Relaxed structures: Rb2Cu2ZrS4

Films of Rb2Cu2ZrS4 with (010) faces were cut to different thicknesses. Each has the bulk's composition, and bare surfaces. Indices refer to the conventional cell of the ordered crystal (C2/m). The in-plane lattice was held at the bulk's, and all atoms relaxed.

Rb2Cu2ZrS4 (C2/m), relaxed in PBEsol:
{"group": "C2/m", "cell": {"a": 13.818, "b": 3.779, "c": 7.644, "beta": 107.93}, "sites": [["Cu", "4i", 0.1771, 0.5, 0.9855], ["Rb", "4i", 0.1364, 0, 0.5615], ["S", "4i", 0.018, 0.5, 0.7789], ["S", "4i", 0.1939, 0, 0.1672], ["Zr", "2a", 0, 0, 0]]}

Rb2Cu2ZrS4 (C2/m), relaxed in r2SCAN+rVV10:
{"group": "C2/m", "cell": {"a": 13.942, "b": 3.811, "c": 7.677, "beta": 108.19}, "sites": [["Cu", "4i", 0.1786, 0.5, 0.9856], ["Rb", "4i", 0.1365, 0, 0.5596], ["S", "4i", 0.0186, 0.5, 0.7798], ["S", "4i", 0.1933, 0, 0.1674], ["Zr", "2a", 0, 0, 0]]}

Rb2Cu2ZrS4 (C2/m), relaxed in HSE06:
{"group": "C2/m", "cell": {"a": 14.088, "b": 3.854, "c": 7.737, "beta": 108.34}, "sites": [["Cu", "4i", 0.1786, 0.5, 0.9862], ["Rb", "4i", 0.1376, 0, 0.5643], ["S", "4i", 0.0169, 0.5, 0.7829], ["S", "4i", 0.191, 0, 0.1657], ["Zr", "2a", 0, 0, 0]]}

The (010) surface of Rb2Cu2ZrS4 (C2/m), 3.8 Å film, relaxed in r2SCAN:
18
Lattice="13.7368 0.0372 0 -1.9084 7.496 0 0 0 14.8886" pbc="T T F"
Rb 10.719 2.358 5.45
Rb 1.107 5.174 5.45
S 0.189 1.971 5.529
S 11.637 5.563 5.528
Cu 2.058 2.032 6.679
Cu 9.769 5.501 6.679
Zr -0.001 0 6.9
S 3.676 3.658 6.892
S 8.151 3.874 6.891
S 2.237 0.107 7.997
Zr 5.914 3.766 7.989
S 9.59 7.425 7.997
Cu 3.855 1.734 8.209
Cu 7.972 5.798 8.21
Rb 8.93 1.445 9.439
S 5.723 1.795 9.359
S 6.104 5.736 9.36
Rb 2.897 6.087 9.439

The (010) surface of Rb2Cu2ZrS4 (C2/m), 3.8 Å film, relaxed in PBEsol:
18
Lattice="13.577 -0.0022 0 -1.9075 7.4017 0 0 0 14.8886" pbc="T T F"
S 0.182 1.957 5.515
Rb 10.595 2.294 5.487
Rb 1.073 5.106 5.487
S 11.485 5.444 5.513
Cu 2.026 1.997 6.674
Cu 9.642 5.403 6.673
Zr -0.001 0 6.888
S 3.613 3.608 6.909
S 8.055 3.791 6.908
S 2.221 0.091 7.979
Zr 5.834 3.699 8.001
S 9.447 7.307 7.981
Cu 3.807 1.702 8.215
Cu 7.861 5.695 8.216
Rb 8.816 1.403 9.402
S 5.652 1.742 9.373
S 6.018 5.654 9.376
Rb 2.853 5.994 9.401

The (010) surface of Rb2Cu2ZrS4 (C2/m), 3.8 Å film, relaxed in r2SCAN+rVV10:
18
Lattice="13.6562 0.045 0 -1.8928 7.4403 0 0 0 14.8886" pbc="T T F"
Rb 10.647 2.324 5.446
Rb 1.116 5.16 5.446
S 0.192 1.967 5.515
S 11.571 5.516 5.516
Cu 2.049 2.023 6.675
Cu 9.713 5.461 6.675
Zr -0.001 -0.001 6.887
S 3.653 3.646 6.899
S 8.109 3.838 6.9
S 2.228 0.096 7.99
Zr 5.881 3.742 8.002
S 9.534 7.389 7.989
Cu 3.831 1.718 8.214
Cu 7.93 5.766 8.213
Rb 8.89 1.463 9.443
S 5.689 1.774 9.373
S 6.073 5.711 9.372
Rb 2.872 6.022 9.443

The (010) surface of Rb2Cu2ZrS4 (C2/m), 3.8 Å film, relaxed in HSE06:
18
Lattice="13.7781 0.0779 0 -1.8919 7.4986 0 0 0 14.8886" pbc="T T F"
Rb 10.762 2.412 5.444
Rb 1.123 5.163 5.444
S 0.174 1.95 5.507
S 11.711 5.625 5.509
Cu 2.072 2.044 6.655
Cu 9.813 5.531 6.656
Zr -0.001 -0.001 6.884
S 3.718 3.687 6.899
S 8.167 3.889 6.9
S 2.224 0.101 7.989
Zr 5.942 3.788 8.004
S 9.661 7.475 7.989
Cu 3.869 1.743 8.233
Cu 8.015 5.833 8.233
Rb 8.957 1.453 9.444
S 5.767 1.838 9.381
S 6.117 5.739 9.38
Rb 2.927 6.123 9.444

The (010) surface of Rb2Cu2ZrS4 (C2/m), 5.7 Å film, relaxed in r2SCAN:
27
Lattice="13.7368 0.0372 0 -1.9084 7.496 0 0 0 16.7767" pbc="T T F"
Rb 11.518 0.471 4.974
Rb 0.703 6.789 5.214
S 4.204 2.472 5.836
S 8.398 3.942 5.825
S 11.725 5.797 6.504
S 0.106 1.886 6.555
Zr 6.232 3.475 6.767
Cu 2.238 1.827 6.992
Cu 9.449 5.54 7.026
Cu 4.428 1.577 7.992
S 5.386 5.457 7.973
Rb 11.106 3.094 8.174
S 9.032 7.432 8.246
Zr -0.001 -0.001 8.388
S 2.795 0.1 8.53
Rb 0.721 4.438 8.603
S 6.441 2.075 8.804
Cu 7.398 5.955 8.784
Cu 2.377 1.992 9.751
Cu 9.589 5.705 9.784
Zr 5.595 4.057 10.01
S 11.72 5.646 10.221
S 0.102 1.735 10.273
S 7.622 5.06 10.94
S 3.428 3.59 10.951
Rb 11.124 0.743 11.562
Rb 0.308 7.061 11.803

The (010) surface of Rb2Cu2ZrS4 (C2/m), 5.7 Å film, relaxed in PBEsol:
27
Lattice="13.577 -0.0022 0 -1.9075 7.4017 0 0 0 16.7767" pbc="T T F"
Rb 11.2 0.292 5.031
Rb 0.374 6.832 5.085
S 8.01 4.372 5.693
S 3.831 2.876 5.873
S -0.085 1.823 6.523
S 11.516 5.617 6.552
Zr 5.952 3.71 6.734
Cu 2.042 1.856 6.947
Cu 9.314 5.525 7.12
Cu 4.286 1.669 7.818
S 2.751 0.092 8.31
Rb 10.945 3.006 8.31
S 5.283 5.426 8.349
Zr -0.001 -0.001 8.388
S 6.384 1.973 8.427
Rb 0.722 4.392 8.467
S 8.917 7.307 8.467
Cu 7.382 5.729 8.959
Cu 2.354 1.874 9.657
Cu 9.625 5.542 9.83
Zr 5.715 3.688 10.043
S 0.152 1.781 10.225
S 11.753 5.575 10.254
S 7.837 4.523 10.904
S 3.657 3.026 11.084
Rb 11.294 0.566 11.692
Rb 0.468 7.106 11.746

The (010) surface of Rb2Cu2ZrS4 (C2/m), 5.7 Å film, relaxed in r2SCAN+rVV10:
27
Lattice="13.6562 0.045 0 -1.8928 7.4403 0 0 0 16.7767" pbc="T T F"
Rb 11.54 0.505 4.942
Rb 0.925 6.515 5.387
S 4.239 2.353 5.862
S 8.411 3.85 5.851
S 11.682 5.789 6.476
S 0.136 1.921 6.593
Zr 6.239 3.401 6.787
Cu 2.26 1.766 7.006
Cu 9.398 5.513 7.008
S 5.331 5.412 7.902
Cu 4.433 1.542 8.056
Rb 11.055 3.098 8.089
S 8.971 7.408 8.192
Zr -0.001 -0.001 8.388
S 2.79 0.076 8.584
Rb 0.707 4.386 8.688
Cu 7.329 5.942 8.721
S 6.431 2.072 8.875
Cu 2.363 1.971 9.769
Cu 9.502 5.718 9.771
Zr 5.522 4.083 9.99
S 11.626 5.564 10.183
S 0.08 1.695 10.3
S 3.35 3.634 10.926
S 7.523 5.132 10.915
Rb 10.837 0.97 11.39
Rb 0.222 6.979 11.835

The (010) surface of Rb2Cu2ZrS4 (C2/m), 7.6 Å film, relaxed in r2SCAN:
36
Lattice="13.7368 0.0372 0 -1.9084 7.496 0 0 0 18.6648" pbc="T T F"
Rb 8.938 0.416 6.121
S 3.715 3.255 6.132
S 8.112 4.276 6.133
Rb 2.87 7.123 6.103
S -0.083 1.861 6.331
S 11.908 5.674 6.329
Cu 2.081 1.793 6.785
Cu 9.744 5.742 6.784
Zr 5.913 3.766 7.108
Zr 13.735 0.037 7.849
Rb 11.026 3.11 8.1
Rb 0.8 4.424 8.104
S 2.59 0.2 8.356
S 9.235 7.333 8.356
S 6.174 1.838 8.52
Cu 3.886 2.187 8.483
Cu 7.941 5.344 8.483
S 5.653 5.692 8.522
S -0.262 1.927 10.145
S 12.087 5.606 10.143
Cu 2.026 1.578 10.182
Cu 9.8 5.954 10.182
S 3.322 3.565 10.308
S 8.505 3.966 10.308
Rb 8.623 0.692 10.565
Rb 3.203 6.837 10.561
Zr 5.914 3.765 10.815
Zr 11.827 7.532 11.557
Cu 3.831 1.972 11.88
Cu 7.996 5.556 11.881
S 5.995 1.904 12.334
S 5.832 5.624 12.336
S 2.197 0.51 12.533
Rb 10.71 3.386 12.544
S 9.629 7.022 12.532
Rb 1.134 4.139 12.561

The (010) surface of Rb2Cu2ZrS4 (C2/m), 7.6 Å film, relaxed in PBEsol:
36
Lattice="13.577 -0.0022 0 -1.9075 7.4017 0 0 0 18.6648" pbc="T T F"
Rb 8.856 0.257 6.129
Rb 2.797 7.148 6.113
S 3.654 3.153 6.165
S 8.012 4.249 6.17
S -0.114 1.846 6.387
S 11.782 5.556 6.385
Cu 2.025 1.738 6.837
Cu 9.643 5.665 6.835
Zr 5.832 3.699 7.126
Zr 13.575 -0.002 7.924
Rb 10.88 3.034 8.109
Rb 0.788 4.367 8.112
S 2.581 0.172 8.383
S 9.085 7.227 8.384
S 6.111 1.789 8.543
Cu 3.85 2.16 8.503
Cu 7.82 5.235 8.498
S 5.557 5.604 8.549
S -0.278 1.91 10.122
S 11.945 5.494 10.115
Cu 1.983 1.538 10.162
Cu 9.682 5.863 10.166
S 3.251 3.526 10.282
S 8.417 3.87 10.281
Rb 8.53 0.662 10.555
Rb 3.137 6.733 10.553
Zr 5.834 3.698 10.741
Zr 0 -0.001 11.539
Cu 3.807 1.96 11.828
Cu 7.859 5.433 11.83
S 5.947 1.852 12.278
S 5.72 5.542 12.28
S 2.179 0.545 12.5
Rb 10.554 3.439 12.536
S 9.49 6.849 12.494
Rb 1.128 3.952 12.551

The (010) surface of Rb2Cu2ZrS4 (C2/m), 7.6 Å film, relaxed in r2SCAN+rVV10:
36
Lattice="13.6562 0.045 0 -1.8928 7.4403 0 0 0 18.6648" pbc="T T F"
Rb 8.839 0.538 6.196
S 3.672 3.264 6.153
S 8.088 4.221 6.153
Rb 2.913 6.95 6.187
S -0.093 1.854 6.34
S 11.853 5.633 6.338
Cu 2.069 1.769 6.79
Cu 9.691 5.717 6.789
Zr 5.88 3.742 7.111
Zr 13.654 0.045 7.863
Rb 10.962 3.102 8.11
Rb 0.8 4.383 8.112
S 2.583 0.19 8.365
S 9.176 7.295 8.365
S 6.146 1.811 8.516
Cu 3.865 2.176 8.481
Cu 7.897 5.307 8.481
S 5.616 5.669 8.521
S -0.266 1.93 10.149
S 12.027 5.557 10.144
Cu 2.015 1.565 10.184
Cu 9.746 5.919 10.184
S 3.296 3.551 10.3
S 8.466 3.932 10.3
Rb 8.574 0.684 10.555
Rb 3.187 6.798 10.552
Zr 5.881 3.742 10.802
Zr -1.894 7.439 11.554
Cu 3.81 1.972 11.875
Cu 7.952 5.51 11.876
S 5.973 1.888 12.325
S 5.79 5.594 12.326
S 2.208 0.477 12.512
Rb 10.697 3.248 12.469
Rb 1.073 4.231 12.478
S 9.555 7.005 12.512

The (010) surface of Rb2Cu2ZrS4 (C2/m), 7.6 Å film, relaxed in HSE06:
36
Lattice="13.7781 0.0779 0 -1.8919 7.4986 0 0 0 18.6648" pbc="T T F"
Rb 8.973 0.439 6.112
S 3.769 3.275 6.103
S 8.115 4.301 6.104
Rb 2.889 7.141 6.092
S -0.123 1.851 6.335
S 12.006 5.728 6.333
Cu 2.077 1.806 6.711
Cu 9.806 5.773 6.709
Zr 5.942 3.788 7.103
Zr 13.776 0.078 7.841
Rb 11.07 3.158 8.101
Rb 0.813 4.419 8.107
S 2.585 0.211 8.333
S 9.297 7.365 8.333
S 6.216 1.884 8.521
Cu 3.898 2.203 8.451
Cu 7.987 5.371 8.451
S 5.669 5.689 8.524
S -0.276 1.903 10.143
S 12.158 5.674 10.14
Cu 2.043 1.584 10.214
Cu 9.84 5.992 10.214
S 3.356 3.575 10.331
S 8.53 3.998 10.332
Rb 8.649 0.706 10.564
Rb 3.236 6.867 10.558
Zr 5.943 3.786 10.823
Zr 13.777 0.077 11.562
Cu 3.864 1.981 11.953
Cu 8.021 5.59 11.955
S 6.064 1.935 12.33
S 5.821 5.635 12.332
S 2.172 0.512 12.562
Rb 10.746 3.426 12.553
Rb 1.16 4.145 12.573
S 9.712 7.062 12.561
